Relaxed point defects in TeHf2N2 (Immm)

Each is one defect in a periodic cell, named by the atoms that it adds and removes. Nearby atoms may have rearranged, and its site needn't be the most stable one. Unless it was free, the lattice is the bulk crystal's, which may come from another functional.

One N vacancy (Hf24N23Te12, charge +2, atomic moments summing to 0.5 μB), loosely relaxed in r2SCAN:
59
Lattice="8.2245 7.384 0 -2.0561 9.23 -6.2995 -2.0561 9.23 6.2995" pbc="T T T"
Te -2.011 9.229 -6.265
Hf -2.049 11.24 -4.08
Hf 6.164 14.606 -4.073
Hf 2.049 11.078 -3.995
Hf 2.063 14.765 -3.997
N -0.087 7.451 -3.359
N -0.051 11.021 -3.379
N 4.101 11.06 -3.391
N 0.013 14.783 -3.392
N 4.164 14.819 -3.381
N 4.206 18.391 -3.358
N 2.059 9.221 -2.88
N 2.058 12.922 -2.934
N 6.16 12.883 -2.939
N -2.043 12.963 -2.942
N 2.059 16.624 -2.881
Hf 0.001 5.544 -2.314
Hf 0.149 9.22 -2.256
Hf 4.128 9.222 -2.297
Hf 0.003 12.933 -2.307
Hf 4.11 12.909 -2.306
Hf -0.011 16.621 -2.302
Hf 3.97 16.619 -2.259
Hf 4.115 20.3 -2.316
Te 4.044 3.694 -0.003
Te -0.442 3.752 -0.015
Te 0.51 7.359 0.011
Te 4.421 7.406 0.009
Te -0.588 11.052 -0.036
Te 3.59 11.12 -0.005
Te 0.484 14.723 -0.004
Te 4.706 14.78 -0.034
Te -0.23 18.442 0.007
Te 3.648 18.473 0.011
Te 4.471 22.103 -0.015
Hf 0.008 5.582 2.309
Hf 0 9.234 2.293
Hf 4.099 9.244 2.293
Hf -0.012 12.917 2.306
Hf 4.126 12.925 2.304
Hf 0.019 16.601 2.294
Hf 4.117 16.61 2.295
Hf 4.105 20.26 2.313
N -2.055 9.231 2.897
N 2.079 9.221 2.888
N -2.056 12.911 2.925
N 2.057 12.922 2.913
N 6.17 12.932 2.922
N 2.037 16.623 2.89
N 0.001 7.405 3.402
N 0.012 11.065 3.384
N 4.144 11.064 3.371
N -0.028 14.778 3.368
N 4.105 14.776 3.383
N 4.114 18.438 3.404
Hf -2.059 11.058 3.989
Hf 2.047 11.075 3.969
Hf 2.068 14.769 3.97
Hf 6.175 14.786 3.984

One Te vacancy (Hf24N24Te11, charge +2), loosely relaxed in r2SCAN:
59
Lattice="8.2245 7.384 0 -2.0561 9.23 -6.2995 -2.0561 9.23 6.2995" pbc="T T T"
Hf 2.031 11.07 -3.993
Hf 2.087 14.767 -3.996
Hf -2.048 11.173 -3.879
Hf 6.167 14.661 -3.88
N 0.011 7.336 -3.362
N 4.094 11.085 -3.395
N 4.11 14.745 -3.352
N 0.024 14.751 -3.398
N 4.107 18.5 -3.362
N 0.008 11.09 -3.349
N -2.052 9.225 -3.024
N 2.054 9.219 -2.926
N 2.06 12.919 -2.909
N 2.066 16.616 -2.926
N -2.052 12.942 -2.84
N 6.171 12.894 -2.839
Hf 0.052 5.53 -2.315
Hf -0.003 9.226 -2.333
Hf 4.111 9.229 -2.324
Hf 0.042 12.943 -2.278
Hf 4.078 12.896 -2.275
Hf 0.007 16.606 -2.324
Hf 4.122 16.609 -2.335
Hf 4.067 20.306 -2.314
Te -0.087 3.361 -0.008
Te 0.474 7.267 -0.008
Te 4.9 7.421 -0.008
Te -0.44 10.998 -0.009
Te 3.715 11.04 -0.008
Te 0.405 14.775 -0.008
Te 4.554 14.866 -0.008
Te -0.783 18.426 -0.009
Te 3.643 18.554 -0.009
Te 0.011 22.148 -0.007
Te 4.218 22.476 -0.008
Hf 0.052 5.529 2.298
Hf -0.003 9.227 2.318
Hf 4.111 9.229 2.309
Hf 0.041 12.94 2.261
Hf 4.077 12.894 2.26
Hf 0.006 16.607 2.306
Hf 4.121 16.611 2.32
Hf 4.066 20.306 2.299
N -2.052 12.942 2.824
N 6.17 12.893 2.825
N 2.052 9.22 2.911
N 2.059 12.918 2.893
N 2.065 16.616 2.909
N -2.053 9.226 3.008
N 0.012 7.336 3.345
N 0.009 11.091 3.336
N 4.11 14.745 3.334
N 4.107 18.501 3.347
N 4.095 11.085 3.381
N 0.024 14.751 3.38
Hf -2.048 11.174 3.865
Hf 6.166 14.662 3.863
Hf 2.032 11.07 3.98
Hf 2.087 14.766 3.978

One Hf vacancy (Hf23N24Te12, charge -4), loosely relaxed in r2SCAN:
59
Lattice="8.2245 7.384 0 -2.0561 9.23 -6.2995 -2.0561 9.23 6.2995" pbc="T T T"
Hf 2.044 11.081 -3.956
Hf 2.057 14.768 -3.973
Hf 6.187 14.819 -3.961
N 0.034 7.391 -3.455
N 0.004 14.772 -3.458
N 4.109 14.763 -3.458
N 4.143 11.08 -3.387
N 0.123 11.075 -3.337
N 3.989 18.462 -3.337
N 2.107 9.21 -2.907
N 2.087 12.95 -2.906
N 6.183 12.926 -2.906
N 2.028 16.587 -2.908
N -2.063 13.14 -2.712
N 6.178 16.397 -2.713
Hf -0.064 9.281 -2.373
Hf -0.076 12.853 -2.386
Hf 4.118 12.961 -2.354
Hf -0.003 16.575 -2.355
Hf 4.19 16.684 -2.386
Hf 4.178 20.255 -2.375
Hf 0.003 5.523 -2.325
Hf 4.118 9.235 -2.336
Te -0.033 3.76 -0.059
Te 0.07 7.433 -0.013
Te 4.162 7.386 -0.024
Te -0.033 11.118 0.024
Te 4.077 11.067 -0.009
Te 4.101 14.738 -0.001
Te 0.027 14.786 -0.001
Te 4.127 18.429 0.022
Te 0.018 18.482 -0.009
Te 4.053 22.105 -0.012
Hf -0.017 5.487 2.338
Hf -0.005 9.211 2.322
Hf 4.124 9.225 2.341
Hf -0.01 12.919 2.323
Hf 4.121 12.906 2.322
Hf -0.008 16.63 2.322
Hf 4.122 16.616 2.321
Hf 4.119 20.326 2.322
N 6.135 12.915 2.843
N 2.026 9.227 2.913
N -2.055 12.927 2.888
N 2.033 12.93 2.888
N 2.08 16.606 2.888
N 6.168 16.61 2.888
N -0.012 7.381 3.393
N -0.016 11.083 3.4
N 4.065 11.097 3.393
N 0.008 14.776 3.398
N 4.107 14.76 3.396
N 4.13 18.453 3.399
Hf -2.056 11.076 4.028
Hf 2.052 11.072 3.964
Hf 2.057 14.768 3.958
Hf 6.168 14.782 3.972
Te -2.032 9.165 6.241
Te 2.007 12.915 6.277

One interstitial N atom (Hf24N25Te12, charge +1), loosely relaxed in r2SCAN:
61
Lattice="8.2245 7.384 0 -2.0561 9.23 -6.2995 -2.0561 9.23 6.2995" pbc="T T T"
Hf -2.112 11.087 -4.007
Hf 1.977 11.092 -3.991
Hf 6.088 14.743 -3.96
Hf 1.984 14.751 -3.956
N -0.075 7.36 -3.406
N -0.072 11.087 -3.398
N 4.018 11.102 -3.373
N 4.034 14.746 -3.369
N -0.068 14.764 -3.391
N 4.041 18.478 -3.428
N 6.11 16.612 -2.952
N 1.967 9.233 -2.946
N -2.127 12.923 -2.912
N 1.972 12.933 -2.885
N 1.976 16.613 -2.894
N 6.09 12.911 -2.831
Hf 4.007 9.234 -2.382
Hf 4.042 16.635 -2.406
Hf 4.037 20.338 -2.384
Hf -0.053 5.529 -2.304
Hf -0.072 9.23 -2.347
Hf -0.076 12.922 -2.306
Hf -0.087 16.6 -2.309
Hf 3.995 12.92 -2.22
Te 0.37 3.654 -0.004
Te 8.042 7.313 -0.006
Te 0.037 7.373 -0.004
Te 3.985 7.524 -0.004
Te 4.702 10.823 -0.003
Te 0.275 11.038 -0.003
N 3.893 12.954 -0.005
Te 0.101 14.781 -0.002
Te 4.524 15.094 -0.008
Te 4.253 18.353 -0.004
Te -0.07 18.51 -0.003
Te 4.159 22.049 -0.004
Te 0.194 22.252 -0.003
Hf 3.996 12.921 2.208
Hf -0.053 5.53 2.295
Hf -0.073 9.229 2.339
Hf -0.077 12.921 2.296
Hf -0.086 16.6 2.3
Hf 4.006 9.233 2.372
Hf 4.04 16.633 2.398
Hf 4.036 20.339 2.375
N 6.089 12.91 2.822
N 1.965 9.234 2.937
N -2.127 12.923 2.902
N 1.972 12.932 2.875
N 1.975 16.611 2.887
N 6.108 16.611 2.944
N -0.075 7.36 3.398
N -0.072 11.087 3.389
N 4.018 11.102 3.363
N 4.034 14.746 3.359
N -0.066 14.762 3.382
N 4.042 18.479 3.418
Hf 1.984 14.748 3.948
Hf -2.112 11.087 3.997
Hf 1.978 11.093 3.983
Hf 6.087 14.742 3.952

One interstitial N atom (Hf24N25Te12, charge -1), loosely relaxed in r2SCAN:
61
Lattice="8.2245 7.384 0 -2.0561 9.23 -6.2995 -2.0561 9.23 6.2995" pbc="T T T"
Hf -2.101 11.097 -3.971
Hf 2 11.092 -4.027
Hf 1.989 14.83 -3.994
Hf 6.118 14.81 -4
N 4.063 11.075 -3.538
N 4.067 14.815 -3.452
N -0.053 7.389 -3.374
N -0.042 11.081 -3.379
N -0.05 14.777 -3.382
N 4.07 18.501 -3.357
N 2.004 9.237 -2.951
N 2.011 12.942 -2.957
N 6.127 12.934 -3.003
N -2.071 12.925 -2.872
N 1.996 16.609 -2.855
N 6.134 16.638 -2.904
Hf 4.062 9.224 -2.435
Hf 4.073 12.931 -2.43
Hf -0.065 5.536 -2.316
Hf -0.043 9.243 -2.31
Hf -0.008 12.927 -2.315
Hf -0.055 16.624 -2.303
Hf 4.034 16.619 -2.331
Hf 4.127 20.305 -2.233
Te 5.064 11.056 -0.479
Te 0.606 3.705 0.027
Te -0.421 7.365 0.001
Te 7.773 7.431 -0.009
Te 3.697 7.527 -0.005
Te 0.501 11.05 0.008
Te 3.847 14.61 -0.019
Te -0.054 14.741 0.018
Te -0.392 18.432 0.044
Te 4.319 18.411 -0.004
Te 0.375 22.234 0.045
Te 4.293 22.205 -0.002
N 4.015 11.073 1.186
Hf 4.087 20.302 2.235
Hf -0.042 5.527 2.324
Hf -0.056 9.225 2.337
Hf 4.052 16.546 2.282
Hf -0.078 16.592 2.323
Hf 4.023 9.437 2.442
Hf 4.023 12.71 2.436
Hf -0.043 12.908 2.351
N 1.997 16.575 2.842
N -2.121 12.92 2.911
N 6.12 12.877 2.934
N 6.113 16.597 2.893
N 1.969 9.268 3.014
N 1.963 12.895 3.014
N 4.063 18.441 3.274
N -0.056 7.374 3.386
N -0.102 11.066 3.418
N -0.068 14.761 3.407
N 4.049 14.772 3.418
N 4.03 11.072 3.793
Hf -2.144 11.06 3.97
Hf 6.082 14.744 3.959
Hf 2.013 14.784 4.004
Hf 1.924 11.086 4.135

One interstitial N atom (Hf24N25Te12, charge -3), loosely relaxed in r2SCAN:
61
Lattice="8.2245 7.384 0 -2.0561 9.23 -6.2995 -2.0561 9.23 6.2995" pbc="T T T"
Hf -2.075 11.077 -4.032
Hf 6.197 14.761 -4.046
Hf 2.029 11.133 -3.933
Hf 2.028 14.708 -3.932
N 0.013 7.368 -3.452
N 4.097 18.46 -3.47
N -0.027 11.081 -3.378
N 4.122 11.106 -3.447
N -0.024 14.744 -3.367
N 4.121 14.747 -3.435
N -2.086 12.914 -2.954
N 6.2 12.925 -2.965
N 6.169 16.603 -3.001
N 2.053 9.238 -2.914
N 2.048 16.586 -2.887
N 2.052 12.919 -2.799
Hf 0.067 5.485 -2.425
Hf 0.007 9.23 -2.357
Hf 4.144 9.29 -2.382
Hf 4.124 16.587 -2.379
Hf 4.012 20.356 -2.45
Hf -0.078 12.918 -2.275
Hf 4.155 12.927 -2.321
Hf -0.032 16.558 -2.32
Te -0.369 3.657 -0.084
Te 0.436 7.311 -0.053
Te -0.185 10.951 -0.083
Te 4.038 10.964 -0.099
Te 4.525 14.874 -0.12
Te -3.66 18.446 -0.064
Te 4.238 18.539 -0.086
Te 3.52 22.204 -0.105
Te 4.612 7.358 0.041
Te -0.571 14.864 -0.048
Te 0.396 18.445 0.043
Te 3.492 3.671 0.204
N 2.031 13.068 1.115
Hf 3.641 12.948 2.23
Hf 4.117 16.643 2.248
Hf 4.15 20.318 2.25
Hf -0.043 5.531 2.267
Hf 0.036 9.217 2.276
Hf 4.066 9.203 2.308
Hf 0.456 12.948 2.267
Hf 0.041 16.614 2.309
N -2.05 9.243 2.817
N -2.018 12.932 2.795
N 6.143 12.923 2.791
N 2.044 9.158 2.902
N 2.075 16.678 2.873
N -0.028 7.36 3.333
N 0.082 11.031 3.35
N 4.029 11.017 3.337
N 4.053 14.84 3.303
N 4.144 18.5 3.322
N 0.086 14.819 3.385
N 2.1 12.92 3.653
Hf -1.984 11.13 3.848
Hf 6.105 14.726 3.845
Hf 2.051 10.952 4.15
Hf 2.083 14.903 4.128

One interstitial Te atom (Hf24N24Te13, charge -2), relaxed in r2SCAN:
61
Lattice="8.2245 7.384 0 -2.0561 9.23 -6.2995 -2.0561 9.23 6.2995" pbc="T T T"
Te 2.032 12.917 -6.238
Hf -2.043 11.1 -3.982
Hf 2.052 11.097 -3.965
Hf 6.153 14.746 -3.982
Hf 2.056 14.751 -3.965
N -0.019 7.372 -3.402
N 0.003 11.096 -3.354
N 4.1 11.089 -3.352
N 0.009 14.758 -3.352
N 4.106 14.75 -3.355
N 4.129 18.474 -3.401
N -2.056 9.231 -2.991
N 2.049 9.226 -2.88
N -2.049 12.933 -2.884
N 2.056 12.923 -2.95
N 6.16 12.913 -2.885
N 2.061 16.619 -2.875
Hf 0.019 5.524 -2.35
Hf -0.016 9.236 -2.316
Hf 4.128 9.243 -2.327
Hf -0.021 16.604 -2.327
Hf 4.129 16.609 -2.315
Hf 4.091 20.323 -2.349
Hf 0.022 12.923 -2.211
Hf 4.088 12.925 -2.214
Te -0.78 10.893 -0.056
Te 4.907 14.951 -0.055
Te 0.297 3.695 -0.016
Te 0.405 7.349 -0.017
Te 4.185 7.361 0.002
Te 4.845 10.876 -0.039
Te -0.771 14.971 -0.043
Te -0.05 18.494 0.004
Te 3.72 18.493 -0.016
Te 3.781 22.159 -0.019
Te 2.051 12.958 0.224
Hf 0.018 5.522 2.309
Hf 0.002 9.226 2.263
Hf 4.122 9.225 2.31
Hf 0.082 12.926 2.269
Hf 4.027 12.918 2.265
Hf -0.013 16.618 2.307
Hf 4.107 16.618 2.264
Hf 4.09 20.323 2.309
N 2.052 9.219 2.847
N 2.056 16.626 2.85
N -2.053 12.934 2.857
N 6.161 12.91 2.855
N 6.166 16.615 2.891
N 2.054 12.921 3.183
N -0.017 7.384 3.342
N 0.011 11.069 3.339
N 4.098 14.775 3.336
N 4.126 18.462 3.344
N 4.09 11.064 3.359
N 0.019 14.78 3.358
Hf -2.045 11.084 3.925
Hf 6.154 14.76 3.923
Hf 2.047 11.039 4.007
Hf 2.063 14.803 4.007
Te -2.045 9.223 6.266

One interstitial Te atom (Hf24N24Te13, charge -1, atomic moments summing to 0.6 μB), loosely relaxed in r2SCAN:
61
Lattice="8.2245 7.384 0 -2.0561 9.23 -6.2995 -2.0561 9.23 6.2995" pbc="T T T"
Hf -2.045 11.085 -3.961
Hf 2.051 11.072 -3.993
Hf 2.056 14.771 -3.99
Hf 6.155 14.757 -3.963
N -0.016 7.377 -3.383
N 0.008 11.078 -3.357
N 4.095 11.078 -3.359
N 0.015 14.763 -3.357
N 4.102 14.765 -3.356
N 4.124 18.464 -3.387
N 2.057 12.918 -3.041
N -2.056 9.229 -2.941
N 2.052 9.226 -2.875
N -2.052 12.929 -2.881
N 6.162 12.913 -2.883
N 2.057 16.614 -2.865
Hf 0.019 5.523 -2.339
Hf -0.006 9.227 -2.302
Hf 4.122 9.225 -2.334
Hf 0.038 12.915 -2.253
Hf 4.071 12.932 -2.255
Hf -0.016 16.615 -2.326
Hf 4.122 16.614 -2.299
Hf 4.089 20.319 -2.338
Te 0.189 3.694 -0.006
Te 4.045 3.69 -0.001
Te 0.447 7.352 -0.005
Te 4.228 7.382 -0.004
Te -0.729 10.907 -0.008
Te 4.727 10.937 -0.004
Te 2.039 13.056 0.006
Te -0.749 14.918 -0.007
Te 4.925 14.941 -0.005
Te -4.06 18.461 -0.005
Te -0.009 18.475 -0.003
Te 3.736 18.492 -0.006
Te 3.791 22.137 -0.007
Hf 0.04 12.914 2.249
Hf 4.068 12.929 2.248
Hf 0.019 5.523 2.326
Hf -0.006 9.226 2.29
Hf 4.123 9.225 2.326
Hf -0.015 16.615 2.316
Hf 4.119 16.614 2.289
Hf 4.088 20.317 2.328
N 2.051 9.227 2.864
N -2.055 12.927 2.87
N 6.162 12.912 2.871
N 2.056 16.613 2.858
N 6.167 16.613 2.926
N 2.055 12.917 3.044
N 0.009 11.077 3.349
N 0.016 14.763 3.347
N 4.101 14.765 3.346
N -0.015 7.379 3.37
N 4.095 11.077 3.354
N 4.123 18.462 3.376
Hf -2.045 11.083 3.949
Hf 2.051 11.068 3.989
Hf 2.057 14.772 3.986
Hf 6.155 14.758 3.95

One interstitial Hf atom (Hf25N24Te12, charge +4), relaxed in r2SCAN:
61
Lattice="8.2245 7.384 0 -2.0561 9.23 -6.2995 -2.0561 9.23 6.2995" pbc="T T T"
Te -2.055 9.232 -6.293
Hf -2.046 11.078 -4.034
Hf 2.058 11.072 -3.995
Hf 2.05 14.774 -3.994
Hf 6.154 14.768 -4.033
N -0.005 7.378 -3.425
N 0 11.074 -3.445
N 4.105 11.069 -3.401
N 0.003 14.778 -3.399
N 4.108 14.771 -3.443
N 4.112 18.469 -3.425
N 6.167 16.616 -2.95
N 2.048 9.226 -2.939
N -2.06 12.913 -2.938
N 6.17 12.934 -2.938
N 2.062 16.621 -2.938
N 2.055 12.923 -2.805
Hf -0.025 9.203 -2.383
Hf -0.041 12.913 -2.403
Hf 4.15 12.932 -2.403
Hf 4.134 16.645 -2.383
Hf -0.062 5.579 -2.275
Hf 4.092 9.192 -2.339
Hf 0.017 16.656 -2.339
Hf 4.171 20.266 -2.275
Te 0.121 3.743 0.009
Te 3.913 7.407 -0.03
Te -0.306 7.454 0.011
Te 0.062 11.031 -0.027
Te 4.307 11.148 -0.009
Te -0.201 14.698 -0.011
Te 4.052 14.816 -0.027
Te 0.199 18.445 -0.032
Te 4.417 18.393 0.012
Te 3.985 22.104 0.008
Hf 2.053 12.925 0.35
Hf 0.024 5.554 2.306
Hf 4.137 9.217 2.309
Hf -0.029 16.629 2.31
Hf 4.084 20.293 2.303
Hf -0.032 9.207 2.368
Hf -0.215 12.926 2.433
N 2.054 12.924 2.366
Hf 4.322 12.92 2.435
Hf 4.14 16.639 2.368
N 2.062 9.249 2.881
N 2.045 16.596 2.884
N -2.153 12.919 2.976
N 6.26 12.927 2.977
N 6.166 16.616 2.961
N 0.019 7.41 3.429
N -0.013 11.107 3.443
N 4.133 11.101 3.422
N -0.023 14.745 3.422
N 4.123 14.741 3.444
N 4.091 18.438 3.428
Hf 2.065 11.038 3.927
Hf 2.044 14.807 3.927
Hf -2.095 11.057 4.063
Hf 6.204 14.79 4.063
Te 2.051 12.917 6.222

One interstitial Hf atom (Hf25N24Te12, charge +2), loosely relaxed in r2SCAN:
61
Lattice="8.2245 7.384 0 -2.0561 9.23 -6.2995 -2.0561 9.23 6.2995" pbc="T T T"
Hf -2.072 11.079 -4.016
Hf 6.181 14.768 -4.017
Hf 2.059 11.071 -3.937
Hf 2.05 14.775 -3.933
N 0.005 7.395 -3.415
N -0.005 11.097 -3.428
N 4.114 11.086 -3.406
N 4.114 14.75 -3.43
N -0.007 14.759 -3.409
N 4.103 18.451 -3.416
N -2.057 9.231 -2.929
N 2.057 9.247 -2.901
N -2.103 12.916 -2.934
N 6.213 12.931 -2.935
N 2.054 16.599 -2.9
N 2.055 12.923 -2.567
Hf -0.02 9.222 -2.358
Hf -0.071 12.919 -2.361
Hf 4.18 12.929 -2.362
Hf 4.13 16.624 -2.359
Hf -0.013 5.543 -2.308
Hf 4.122 9.213 -2.338
Hf -0.013 16.632 -2.342
Hf 4.122 20.303 -2.309
Te -0.018 3.718 -0.005
Te 4.108 3.721 -0.005
Te 4.097 7.345 -0.003
Te 0.023 7.457 -0.006
Te 4.209 11.037 -0.004
Te -0.178 11.078 -0.004
Hf 2.054 12.926 0.004
Te -0.102 14.822 -0.004
Te 4.286 14.771 -0.004
Te 4.086 18.386 -0.005
Te 0.015 18.466 -0.004
Te 4.122 22.129 -0.004
Hf -0.013 5.543 2.299
Hf -0.021 9.222 2.349
Hf 4.122 9.212 2.33
Hf -0.014 16.632 2.331
Hf 4.129 16.625 2.349
Hf 4.121 20.303 2.299
Hf -0.072 12.917 2.353
Hf 4.18 12.929 2.354
N 2.054 12.923 2.549
N 2.055 9.248 2.892
N -2.105 12.915 2.926
N 6.213 12.931 2.926
N 2.053 16.599 2.891
N 6.166 16.615 2.92
N 0.005 7.395 3.406
N -0.005 11.096 3.421
N 4.115 11.087 3.399
N -0.006 14.759 3.399
N 4.114 14.751 3.421
N 4.104 18.451 3.406
Hf 2.059 11.069 3.929
Hf 2.05 14.777 3.923
Hf -2.073 11.078 4.008
Hf 6.181 14.767 4.009
Te -2.056 9.234 6.296

One interstitial Hf atom (Hf25N24Te12, charge +3, atomic moments summing to 0.7 μB), loosely relaxed in r2SCAN:
61
Lattice="8.2245 7.384 0 -2.0561 9.23 -6.2995 -2.0561 9.23 6.2995" pbc="T T T"
Te -2.054 9.236 -6.295
Hf -2.059 11.08 -4.031
Hf 2.057 11.068 -3.958
Hf 2.051 14.779 -3.957
Hf 6.167 14.767 -4.03
N 0.002 7.384 -3.426
N -0.004 11.085 -3.434
N 4.109 11.08 -3.403
N -0.001 14.767 -3.402
N 4.113 14.762 -3.434
N 4.107 18.463 -3.427
N -2.057 9.232 -2.946
N 2.051 9.235 -2.914
N -2.084 12.914 -2.936
N 6.195 12.933 -2.936
N 2.059 16.612 -2.913
N 2.055 12.924 -2.677
Hf -0.025 9.207 -2.373
Hf -0.068 12.919 -2.384
Hf 4.177 12.928 -2.385
Hf 4.134 16.641 -2.375
Hf -0.029 5.555 -2.298
Hf 4.107 9.202 -2.339
Hf 0.002 16.646 -2.338
Hf 4.138 20.29 -2.298
Te 0.08 3.735 0.002
Te -0.173 7.439 -0.001
Te 3.991 7.397 -0.018
Te -0.045 11.058 -0.009
Te 4.278 11.087 -0.006
Te -0.173 14.758 -0.004
Te 4.156 14.788 -0.01
Te 4.284 18.403 0
Te 0.123 18.456 -0.018
Te 4.024 22.107 0.003
Hf 2.052 12.922 0.194
Hf 0.002 5.547 2.304
Hf 4.127 9.211 2.315
Hf -0.019 16.635 2.316
Hf 4.106 20.299 2.304
Hf -0.03 9.207 2.361
Hf -0.135 12.919 2.389
N 2.054 12.923 2.449
Hf 4.243 12.926 2.39
Hf 4.138 16.639 2.362
N 2.057 9.247 2.884
N -2.125 12.917 2.95
N 6.233 12.929 2.95
N 2.05 16.6 2.885
N 6.166 16.615 2.946
N 0.013 7.396 3.421
N -0.009 11.097 3.427
N 4.12 11.089 3.402
N 4.12 14.75 3.426
N -0.011 14.756 3.401
N 4.097 18.451 3.421
Hf 2.061 11.056 3.925
Hf 2.048 14.79 3.923
Hf -2.079 11.073 4.036
Hf 6.188 14.773 4.037
Te 2.048 12.922 6.281

N in place of one Te atom (Hf24N25Te11, charge -1), loosely relaxed in r2SCAN:
60
Lattice="8.2245 7.384 0 -2.0561 9.23 -6.2995 -2.0561 9.23 6.2995" pbc="T T T"
N -2.051 9.235 -5.384
Hf -2.056 10.763 -4.139
Hf 6.168 15.089 -4.146
Hf 2.043 11.08 -3.998
Hf 2.069 14.765 -3.998
N 0.009 7.429 -3.435
N 0.007 11.036 -3.412
N 4.109 11.085 -3.436
N 0.002 14.757 -3.439
N 4.106 14.807 -3.417
N 4.101 18.417 -3.434
N 2.09 9.228 -2.914
N 2.056 12.923 -2.944
N 6.171 12.885 -2.91
N -2.058 12.957 -2.914
N 2.022 16.616 -2.914
N -2.055 9.231 -2.654
Hf -0.046 5.589 -2.381
Hf -0.046 12.883 -2.373
Hf 4.16 12.964 -2.374
Hf 4.158 20.255 -2.382
Hf 0.024 9.226 -2.285
Hf 4.126 9.246 -2.345
Hf -0.014 16.595 -2.349
Hf 4.091 16.617 -2.289
Te -0.101 3.583 -0.061
Te 0.328 7.347 -0.013
Te 4.564 7.384 -0.042
Te -0.318 11.066 0.026
Te 3.816 11.087 -0.037
Te 0.293 14.775 -0.031
Te 4.428 14.773 0.025
Te -0.446 18.426 -0.038
Te 3.782 18.502 -0.012
Te 4.204 22.245 -0.048
Hf 0.022 5.493 2.288
Hf -0.037 9.228 2.344
Hf 4.113 9.21 2.293
Hf 0.019 12.948 2.29
Hf 4.092 12.894 2.291
Hf 0 16.634 2.296
Hf 4.151 16.616 2.344
Hf 4.09 20.348 2.296
N -2.045 12.934 2.835
N 6.158 12.91 2.836
N 2.026 9.223 2.882
N 2.056 12.921 2.889
N 2.086 16.622 2.879
N -2.056 9.233 3.064
N -0.014 7.345 3.364
N -0.004 11.097 3.383
N 4.107 11.055 3.362
N 4.117 14.747 3.38
N 0.006 14.788 3.361
N 4.127 18.498 3.369
Hf 6.17 14.652 3.947
Hf 2.047 11.059 3.958
Hf -2.058 11.196 3.951
Hf 2.066 14.786 3.951
Te 2.05 12.947 6.274

N in place of one Hf atom (Hf23N25Te12, charge +1), loosely relaxed in r2SCAN:
60
Lattice="8.2245 7.384 0 -2.0561 9.23 -6.2995 -2.0561 9.23 6.2995" pbc="T T T"
Hf 6.203 14.665 -4.167
Hf 2.153 11.139 -3.971
Hf 1.932 14.766 -4
N 5.934 17.621 -3.942
N -0.048 7.53 -3.398
N -0.023 14.732 -3.403
N 4.195 11.08 -3.28
N 4.322 14.986 -3.293
N 0.27 11.079 -3.188
N 6.206 12.942 -3.073
N 3.824 18.427 -3.128
N -1.902 9.674 -3.04
N 2.209 13.02 -3.003
N 2.195 9.19 -2.901
N 1.918 16.534 -2.848
N -2.081 13.057 -2.695
Hf -0.016 5.581 -2.363
Hf 4.223 9.201 -2.322
Hf -0.081 12.88 -2.298
Hf 4.191 13.033 -2.339
Hf -0.117 16.571 -2.251
Hf 4.14 20.243 -2.267
Hf 0.332 9.31 -2.227
Hf 3.778 16.657 -2.148
Te -3.484 18.317 -0.15
Te -0.371 7.402 -0.06
Te 3.094 3.635 0.006
Te -0.252 3.651 -0.015
Te 4.262 7.398 0.024
Te 5.007 11.13 -0.005
Te 3.493 14.679 0.038
Te -0.678 14.758 0.041
Te 4.978 18.403 0.014
Te 0.698 18.484 -0.002
Te 3.228 22.101 0.027
Te 1.038 11.16 0.068
Hf 0.015 9.181 2.26
Hf -0.023 12.936 2.301
Hf 0.022 16.62 2.267
Hf 4.113 16.559 2.262
Hf 4.146 20.269 2.262
Hf -0.079 5.466 2.385
Hf 4.034 9.25 2.366
Hf 4.057 12.918 2.361
N 6.166 16.551 2.845
N -2.06 12.923 2.942
N 6.1 12.874 2.91
N 2.066 16.587 2.877
N 1.983 9.178 3.001
N 1.978 12.957 3.001
N -0.035 7.335 3.34
N -0.036 11.053 3.277
N 3.973 11.096 3.347
N 4.152 18.405 3.312
N -0.047 14.829 3.363
N 4.068 14.759 3.405
Hf -2.026 10.977 3.93
Hf 6.14 14.755 3.948
Hf 1.984 11.062 4.007
Hf 2.003 14.787 3.999

N in place of one Hf atom (Hf23N25Te12, charge +3), loosely relaxed in r2SCAN:
60
Lattice="8.2245 7.384 0 -2.0561 9.23 -6.2995 -2.0561 9.23 6.2995" pbc="T T T"
Hf 2.055 11.059 -3.963
Hf 6.142 14.692 -3.97
Hf 2.071 14.739 -3.893
N 5.534 17.898 -3.582
N -0.066 7.45 -3.407
N 4.153 11.035 -3.364
N 0.044 14.811 -3.42
N 0.139 11.096 -3.316
N 4.167 14.777 -3.236
N 4.291 18.309 -3.212
N 2.079 9.219 -2.872
N 2.134 12.934 -2.939
N 6.188 12.9 -2.95
N 5.973 16.832 -2.903
N 2.073 16.626 -2.818
N -2.034 13.163 -2.686
Hf 0.017 5.557 -2.356
Hf 4.163 9.244 -2.348
Hf 0.038 9.341 -2.34
Hf -0.036 12.859 -2.321
Hf 4.136 12.879 -2.27
Hf -0.024 16.59 -2.331
Hf 4.258 20.343 -2.24
Hf 3.977 16.459 -2.038
Te -0.306 7.375 -0.05
Te 7.975 7.408 -0.051
Te 0.488 3.686 -0.019
Te 3.335 3.956 -0.027
Te 5.084 7.124 -0.009
Te 4.892 10.946 0.023
Te 0.604 11.121 -0.022
Te -0.383 14.845 0.011
Te 4.581 18.461 0.017
Te -0.589 18.6 -0.03
Te 3.393 22.183 0.026
Te 3.619 14.592 0.068
Hf 0.007 9.197 2.221
Hf 0.016 12.929 2.256
Hf 4.156 12.859 2.336
Hf -0.027 16.622 2.31
Hf 4.128 16.627 2.25
Hf 4.127 20.288 2.277
Hf 0.011 5.543 2.367
Hf 4.16 9.226 2.379
N -2.037 9.224 2.826
N 2.108 9.21 2.795
N -2.035 12.922 2.864
N 2.077 12.895 2.924
N 6.165 12.915 2.922
N 2.061 16.631 2.853
N 0.019 11.056 3.296
N -0.002 14.799 3.345
N 4.125 14.764 3.313
N 0.002 7.411 3.376
N 4.162 10.978 3.417
N 4.149 18.44 3.352
Hf 2.043 11.009 3.903
Hf -2.015 11.07 3.88
Hf 2.083 14.778 3.864
Hf 6.15 14.781 3.917
